Relaxed surfaces of TiV5C6 (C2/m)

Miller indices refer to the conventional cell with roughly a = 5.1 Å, b = 8.8 Å, c = 5.1 Å, beta = 109.5°. A slab's termination, or an adsorbate's site, needn't be the most stable one. Unless it was free, the lattice is the bulk crystal's, which may come from another functional.

A (131) slab with H added as an adsorbate (C30HTi5V25), relaxed in r2SCAN with the first 36 atoms held:
61
Lattice="6.5975 0 0 2.64 7.9182 0 0 0 23.0975" pbc="T T F"
C 6.601 0.04 6.059
C 2.643 1.322 6.093
C 5.285 2.641 6.114
C 1.31 3.925 6.075
C 3.995 5.262 6.088
Ti 1.981 5.94 6.137
C 6.563 6.61 6.087
V 4.629 0.673 6.274
V 7.246 1.985 6.282
V 3.305 3.287 6.269
V 5.932 4.607 6.262
V 4.632 7.266 6.271
C 4.643 0.656 8.207
C 7.23 1.991 8.198
V 5.267 2.643 8.248
C 3.303 3.316 8.199
V 1.363 4.023 8.244
C 5.937 4.619 8.17
V 3.903 5.292 8.238
C 1.984 5.941 8.203
V 6.655 6.585 8.238
C 4.622 7.235 8.193
V 9.21 7.856 8.244
Ti 2.638 1.319 8.263
C 6.595 0.003 10.266
V 4.618 0.66 10.299
C 2.641 1.317 10.332
V 7.252 1.988 10.311
C 5.284 2.622 10.3
V 3.304 3.3 10.285
C 1.341 3.951 10.302
Ti 5.938 4.619 10.299
C 3.937 5.287 10.295
V 8.572 5.938 10.312
C 6.592 6.616 10.297
V 4.624 7.25 10.286
Ti 0.004 0.002 12.338
V 3.919 5.218 12.347
V 6.597 6.599 12.348
C 4.596 0.664 12.385
V 2.665 1.375 12.352
C 7.256 2.004 12.4
V 5.224 2.651 12.354
C 3.296 3.297 12.386
V 1.369 3.943 12.351
C 5.936 4.618 12.42
C 8.569 5.919 12.4
C 4.644 7.246 12.39
V 4.562 0.667 14.306
V 7.271 2.031 14.313
V 5.926 4.626 14.326
V 8.538 5.891 14.315
V 4.674 7.229 14.296
C 5.309 2.638 14.506
Ti 3.307 3.3 14.45
C 7.881 3.973 14.526
C 3.968 5.305 14.517
C 6.579 6.59 14.499
C 2.643 1.285 14.551
C 9.227 7.917 14.7
H 2.649 7.91 15.811

A (131) slab with Cl added as an adsorbate (C30ClTi5V25), relaxed in r2SCAN with the first 36 atoms held:
61
Lattice="6.5975 0 0 2.64 7.9182 0 0 0 23.0975" pbc="T T F"
C 6.601 0.04 6.059
C 2.643 1.322 6.093
C 5.285 2.641 6.114
C 1.31 3.925 6.075
C 3.995 5.262 6.088
Ti 1.981 5.94 6.137
C 6.563 6.61 6.087
V 4.629 0.673 6.274
V 7.246 1.985 6.282
V 3.305 3.287 6.269
V 5.932 4.607 6.262
V 4.632 7.266 6.271
C 4.643 0.656 8.207
C 7.23 1.991 8.198
V 5.267 2.643 8.248
C 3.303 3.316 8.199
V 1.363 4.023 8.244
C 5.937 4.619 8.17
V 3.903 5.292 8.238
C 1.984 5.941 8.203
V 6.655 6.585 8.238
C 4.622 7.235 8.193
V 9.21 7.856 8.244
Ti 2.638 1.319 8.263
C 6.595 0.003 10.266
V 4.618 0.66 10.299
C 2.641 1.317 10.332
V 7.252 1.988 10.311
C 5.284 2.622 10.3
V 3.304 3.3 10.285
C 1.341 3.951 10.302
Ti 5.938 4.619 10.299
C 3.937 5.287 10.295
V 8.572 5.938 10.312
C 6.592 6.616 10.297
V 4.624 7.25 10.286
Ti 0.003 0.003 12.327
V 6.607 6.597 12.344
C 4.593 0.666 12.387
V 2.679 1.406 12.358
C 7.258 2.005 12.399
V 5.194 2.658 12.369
C 3.294 3.297 12.426
V 1.403 3.935 12.364
C 5.937 4.619 12.424
V 3.902 5.194 12.357
C 1.975 5.921 12.394
C 4.648 7.247 12.389
V 4.608 0.648 14.319
V 7.24 1.97 14.317
V 5.948 4.633 14.327
V 8.57 5.954 14.322
V 4.63 7.253 14.305
C 2.632 1.27 14.514
C 5.32 2.627 14.491
C 7.872 3.98 14.487
C 3.972 5.323 14.497
C 6.589 6.598 14.471
C 9.236 7.917 14.494
Ti 3.297 3.3 14.767
Cl 3.288 3.307 17.037

A (131) slab with Cl added as an adsorbate (C30ClTi5V25), relaxed in r2SCAN with the first 36 atoms held:
61
Lattice="6.5975 0 0 2.64 7.9182 0 0 0 23.0975" pbc="T T F"
C 6.601 0.04 6.059
C 2.643 1.322 6.093
C 5.285 2.641 6.114
C 1.31 3.925 6.075
C 3.995 5.262 6.088
Ti 1.981 5.94 6.137
C 6.563 6.61 6.087
V 4.629 0.673 6.274
V 7.246 1.985 6.282
V 3.305 3.287 6.269
V 5.932 4.607 6.262
V 4.632 7.266 6.271
C 4.643 0.656 8.207
C 7.23 1.991 8.198
V 5.267 2.643 8.248
C 3.303 3.316 8.199
V 1.363 4.023 8.244
C 5.937 4.619 8.17
V 3.903 5.292 8.238
C 1.984 5.941 8.203
V 6.655 6.585 8.238
C 4.622 7.235 8.193
V 9.21 7.856 8.244
Ti 2.638 1.319 8.263
C 6.595 0.003 10.266
V 4.618 0.66 10.299
C 2.641 1.317 10.332
V 7.252 1.988 10.311
C 5.284 2.622 10.3
V 3.304 3.3 10.285
C 1.341 3.951 10.302
Ti 5.938 4.619 10.299
C 3.937 5.287 10.295
V 8.572 5.938 10.312
C 6.592 6.616 10.297
V 4.624 7.25 10.286
V 2.665 1.38 12.348
Ti 9.228 7.896 12.342
C 4.594 0.665 12.393
C 7.254 2.001 12.396
V 5.225 2.656 12.356
C 3.297 3.298 12.401
V 1.386 3.973 12.366
C 5.94 4.617 12.425
V 3.877 5.237 12.365
C 1.977 5.922 12.406
V 6.658 6.57 12.365
C 4.651 7.247 12.398
V 4.606 0.661 14.327
V 7.247 1.961 14.314
V 5.94 4.621 14.333
V 4.647 7.256 14.31
C 0.01 0.021 14.488
C 2.637 1.282 14.53
C 5.313 2.63 14.505
Ti 3.296 3.298 14.472
C 7.875 3.955 14.473
C 3.993 5.31 14.491
V 8.575 5.962 14.519
C 6.58 6.603 14.465
Cl 1.975 5.915 16.84

A (10-1) slab with H added as an adsorbate (C60HTi10V50), relaxed in r2SCAN with the first 72 atoms held:
121
Lattice="5.9013 8.8506 0 -5.9013 8.8506 0 0 0 23.083" pbc="T T F"
C 0 0 6.082
C -0.025 2.921 6.081
Ti 1.472 4.425 6.137
C -2.924 5.924 6.079
C -0.025 5.929 6.081
C 2.978 5.924 6.079
C -2.956 8.851 6.08
C 0 8.851 6.082
C 2.946 8.851 6.08
C -2.924 11.777 6.079
C -0.025 11.772 6.081
C 2.978 11.777 6.079
Ti 1.472 13.276 6.137
C -0.025 14.78 6.081
V -1.485 4.425 6.253
V -4.432 7.39 6.263
V -1.469 7.382 6.272
V 1.47 7.39 6.263
V 4.433 7.382 6.272
V -4.432 10.311 6.263
V -1.469 10.319 6.272
V 1.47 10.311 6.263
V 4.433 10.319 6.272
V -1.485 13.276 6.253
V 0.038 2.977 8.233
C -1.487 4.425 8.161
C 1.476 4.425 8.191
V -3 5.877 8.239
V 0.038 5.873 8.233
V 2.901 5.877 8.239
C -4.443 7.362 8.199
C -1.456 7.354 8.19
C 1.458 7.362 8.199
C 4.445 7.354 8.19
V -5.879 8.851 8.241
V 0.023 8.851 8.241
C -4.443 10.339 8.199
C -1.456 10.347 8.19
C 1.458 10.339 8.199
C 4.445 10.347 8.19
V -3 11.824 8.239
V 0.038 11.828 8.233
V 2.901 11.824 8.239
C -1.487 13.276 8.161
C 1.476 13.276 8.191
V 0.038 14.724 8.233
Ti -2.956 8.851 8.251
Ti 2.945 8.851 8.251
C 0.017 2.933 10.288
Ti -1.475 4.425 10.292
V 1.475 4.425 10.292
C -2.967 5.918 10.295
C 0.017 5.918 10.288
C 2.934 5.918 10.295
V -4.426 7.379 10.292
V -1.475 7.371 10.292
V 1.475 7.379 10.292
V 4.426 7.371 10.292
C -2.938 8.851 10.321
C -0.013 8.851 10.262
C 2.963 8.851 10.321
C 5.889 8.851 10.262
V -4.426 10.323 10.292
V -1.475 10.33 10.292
V 1.475 10.323 10.292
V 4.426 10.33 10.292
C -2.967 11.783 10.295
C 0.017 11.783 10.288
C 2.934 11.783 10.295
Ti -1.475 13.276 10.292
V 1.475 13.276 10.292
C 0.017 14.768 10.288
V 0.053 2.969 12.335
V -2.991 5.873 12.342
V 0.052 5.874 12.346
V 2.912 5.872 12.344
Ti -5.894 8.851 12.324
V -2.975 8.851 12.338
Ti 0.002 8.851 12.343
V 2.927 8.851 12.337
V -2.991 11.828 12.342
V 0.052 11.827 12.346
V 2.912 11.829 12.344
V 0.053 14.732 12.335
C -1.463 4.42 12.418
C 1.474 4.424 12.388
C -1.498 7.35 12.387
C -4.41 7.363 12.378
C 1.492 7.362 12.379
C 4.409 7.355 12.386
C -4.41 10.338 12.378
C 1.492 10.339 12.379
C 4.409 10.346 12.386
C -1.498 10.351 12.388
C -1.463 13.281 12.418
C 1.474 13.278 12.388
V -1.465 4.405 14.326
V -1.525 7.335 14.292
V 1.53 7.35 14.305
V -4.429 7.395 14.314
V 4.428 7.389 14.302
V -4.429 10.306 14.314
V 4.428 10.312 14.302
V -1.525 10.366 14.292
V 1.53 10.351 14.305
V -1.465 13.296 14.326
Ti 1.474 4.418 14.442
Ti 1.474 13.283 14.442
C -0.029 2.925 14.509
C -2.925 5.932 14.511
C -0.027 5.915 14.493
C 2.973 5.931 14.515
C -5.898 8.851 14.496
C -2.963 8.85 14.496
C 2.965 8.85 14.498
C -2.925 11.769 14.511
C -0.027 11.786 14.494
C 2.973 11.77 14.515
C -0.029 14.776 14.509
C 0.011 8.85 14.695
H 0.005 8.851 15.805

A (10-1) slab with Cl added as an adsorbate (C60ClTi10V50), relaxed in r2SCAN with the first 72 atoms held:
121
Lattice="5.9013 8.8506 0 -5.9013 8.8506 0 0 0 23.083" pbc="T T F"
C 0 0 6.082
C -0.025 2.921 6.081
Ti 1.472 4.425 6.137
C -2.924 5.924 6.079
C -0.025 5.929 6.081
C 2.978 5.924 6.079
C -2.956 8.851 6.08
C 0 8.851 6.082
C 2.946 8.851 6.08
C -2.924 11.777 6.079
C -0.025 11.772 6.081
C 2.978 11.777 6.079
Ti 1.472 13.276 6.137
C -0.025 14.78 6.081
V -1.485 4.425 6.253
V -4.432 7.39 6.263
V -1.469 7.382 6.272
V 1.47 7.39 6.263
V 4.433 7.382 6.272
V -4.432 10.311 6.263
V -1.469 10.319 6.272
V 1.47 10.311 6.263
V 4.433 10.319 6.272
V -1.485 13.276 6.253
V 0.038 2.977 8.233
C -1.487 4.425 8.161
C 1.476 4.425 8.191
V -3 5.877 8.239
V 0.038 5.873 8.233
V 2.901 5.877 8.239
C -4.443 7.362 8.199
C -1.456 7.354 8.19
C 1.458 7.362 8.199
C 4.445 7.354 8.19
V -5.879 8.851 8.241
V 0.023 8.851 8.241
C -4.443 10.339 8.199
C -1.456 10.347 8.19
C 1.458 10.339 8.199
C 4.445 10.347 8.19
V -3 11.824 8.239
V 0.038 11.828 8.233
V 2.901 11.824 8.239
C -1.487 13.276 8.161
C 1.476 13.276 8.191
V 0.038 14.724 8.233
Ti -2.956 8.851 8.251
Ti 2.945 8.851 8.251
C 0.017 2.933 10.288
Ti -1.475 4.425 10.292
V 1.475 4.425 10.292
C -2.967 5.918 10.295
C 0.017 5.918 10.288
C 2.934 5.918 10.295
V -4.426 7.379 10.292
V -1.475 7.371 10.292
V 1.475 7.379 10.292
V 4.426 7.371 10.292
C -2.938 8.851 10.321
C -0.013 8.851 10.262
C 2.963 8.851 10.321
C 5.889 8.851 10.262
V -4.426 10.323 10.292
V -1.475 10.33 10.292
V 1.475 10.323 10.292
V 4.426 10.33 10.292
C -2.967 11.783 10.295
C 0.017 11.783 10.288
C 2.934 11.783 10.295
Ti -1.475 13.276 10.292
V 1.475 13.276 10.292
C 0.017 14.768 10.288
V -2.997 5.873 12.345
Ti 0.007 8.849 12.329
V 2.92 8.849 12.339
Ti -5.894 8.852 12.329
V -2.981 8.853 12.339
V 0.058 11.825 12.34
V 2.905 11.828 12.345
V 0.058 14.727 12.34
V 0.075 2.991 12.353
C -1.46 4.425 12.419
C 1.477 4.425 12.415
V 0.075 5.859 12.353
V 2.892 5.855 12.357
C -4.409 7.362 12.381
C -1.497 7.355 12.387
C 1.492 7.36 12.383
C 4.406 7.354 12.388
C -4.409 10.342 12.383
C -1.495 10.347 12.388
C 1.492 10.34 12.381
C 4.405 10.346 12.387
V -3.009 11.846 12.357
C -1.464 13.276 12.418
C 1.476 13.276 12.389
V -1.471 4.425 14.323
V -4.421 7.39 14.319
V -1.48 7.378 14.303
V 1.48 7.395 14.321
V 4.416 7.379 14.303
V -4.421 10.306 14.321
V -1.485 10.323 14.303
V 1.48 10.311 14.319
V 4.422 10.323 14.303
V -1.458 13.276 14.324
Ti 1.48 13.276 14.447
C -0.034 2.92 14.477
C -2.925 5.929 14.497
C -0.034 5.93 14.477
C 2.982 5.935 14.475
C 0.006 8.848 14.496
C 2.952 8.848 14.491
C -5.896 8.854 14.496
C -2.95 8.853 14.491
C -2.919 11.766 14.475
C -0.028 11.776 14.499
C 2.976 11.772 14.497
C -0.028 14.775 14.499
Ti 1.48 4.425 14.722
Cl 1.494 4.425 17.022

A (10-1) slab with Cl added as an adsorbate (C60ClTi10V50), relaxed in r2SCAN with the first 72 atoms held:
121
Lattice="5.9013 8.8506 0 -5.9013 8.8506 0 0 0 23.083" pbc="T T F"
C 0 0 6.082
C -0.025 2.921 6.081
Ti 1.472 4.425 6.137
C -2.924 5.924 6.079
C -0.025 5.929 6.081
C 2.978 5.924 6.079
C -2.956 8.851 6.08
C 0 8.851 6.082
C 2.946 8.851 6.08
C -2.924 11.777 6.079
C -0.025 11.772 6.081
C 2.978 11.777 6.079
Ti 1.472 13.276 6.137
C -0.025 14.78 6.081
V -1.485 4.425 6.253
V -4.432 7.39 6.263
V -1.469 7.382 6.272
V 1.47 7.39 6.263
V 4.433 7.382 6.272
V -4.432 10.311 6.263
V -1.469 10.319 6.272
V 1.47 10.311 6.263
V 4.433 10.319 6.272
V -1.485 13.276 6.253
V 0.038 2.977 8.233
C -1.487 4.425 8.161
C 1.476 4.425 8.191
V -3 5.877 8.239
V 0.038 5.873 8.233
V 2.901 5.877 8.239
C -4.443 7.362 8.199
C -1.456 7.354 8.19
C 1.458 7.362 8.199
C 4.445 7.354 8.19
V -5.879 8.851 8.241
V 0.023 8.851 8.241
C -4.443 10.339 8.199
C -1.456 10.347 8.19
C 1.458 10.339 8.199
C 4.445 10.347 8.19
V -3 11.824 8.239
V 0.038 11.828 8.233
V 2.901 11.824 8.239
C -1.487 13.276 8.161
C 1.476 13.276 8.191
V 0.038 14.724 8.233
Ti -2.956 8.851 8.251
Ti 2.945 8.851 8.251
C 0.017 2.933 10.288
Ti -1.475 4.425 10.292
V 1.475 4.425 10.292
C -2.967 5.918 10.295
C 0.017 5.918 10.288
C 2.934 5.918 10.295
V -4.426 7.379 10.292
V -1.475 7.371 10.292
V 1.475 7.379 10.292
V 4.426 7.371 10.292
C -2.938 8.851 10.321
C -0.013 8.851 10.262
C 2.963 8.851 10.321
C 5.889 8.851 10.262
V -4.426 10.323 10.292
V -1.475 10.33 10.292
V 1.475 10.323 10.292
V 4.426 10.33 10.292
C -2.967 11.783 10.295
C 0.017 11.783 10.288
C 2.934 11.783 10.295
Ti -1.475 13.276 10.292
V 1.475 13.276 10.292
C 0.017 14.768 10.288
V -3.001 5.879 12.34
V 0.065 5.874 12.338
V 2.906 5.877 12.345
Ti -5.884 8.865 12.34
Ti 0.005 8.851 12.329
V 2.921 8.851 12.34
V 0.059 11.822 12.34
V 2.904 11.826 12.344
V 0.059 14.735 12.337
V 0.079 2.939 12.354
C -1.463 4.427 12.417
C 1.477 4.42 12.395
C -4.41 7.368 12.384
C -1.496 7.353 12.388
C 1.492 7.363 12.381
C 4.407 7.356 12.388
V -3.008 8.888 12.352
C -4.411 10.339 12.393
C -1.496 10.35 12.39
C 1.492 10.338 12.381
C 4.405 10.349 12.391
V -3.01 11.803 12.357
C -1.463 13.277 12.417
C 1.474 13.277 12.388
V -1.464 4.425 14.316
V -4.423 7.384 14.325
V -1.486 7.383 14.298
V 1.48 7.391 14.319
V 4.421 7.386 14.304
V -1.471 10.325 14.31
V 1.479 10.31 14.32
V 4.404 10.32 14.31
V -1.467 13.278 14.318
Ti 1.479 13.278 14.445
C -0.045 2.941 14.467
Ti 1.48 4.425 14.456
C -2.929 5.933 14.492
C -0.03 5.921 14.493
C 2.976 5.925 14.494
C -2.939 8.842 14.479
C 0.004 8.85 14.498
C 2.948 8.85 14.496
C 5.887 8.839 14.491
V -4.426 10.305 14.503
C -2.909 11.786 14.463
C -0.026 11.778 14.498
C 2.973 11.772 14.497
C -0.025 14.779 14.496
Cl -4.419 10.377 16.851
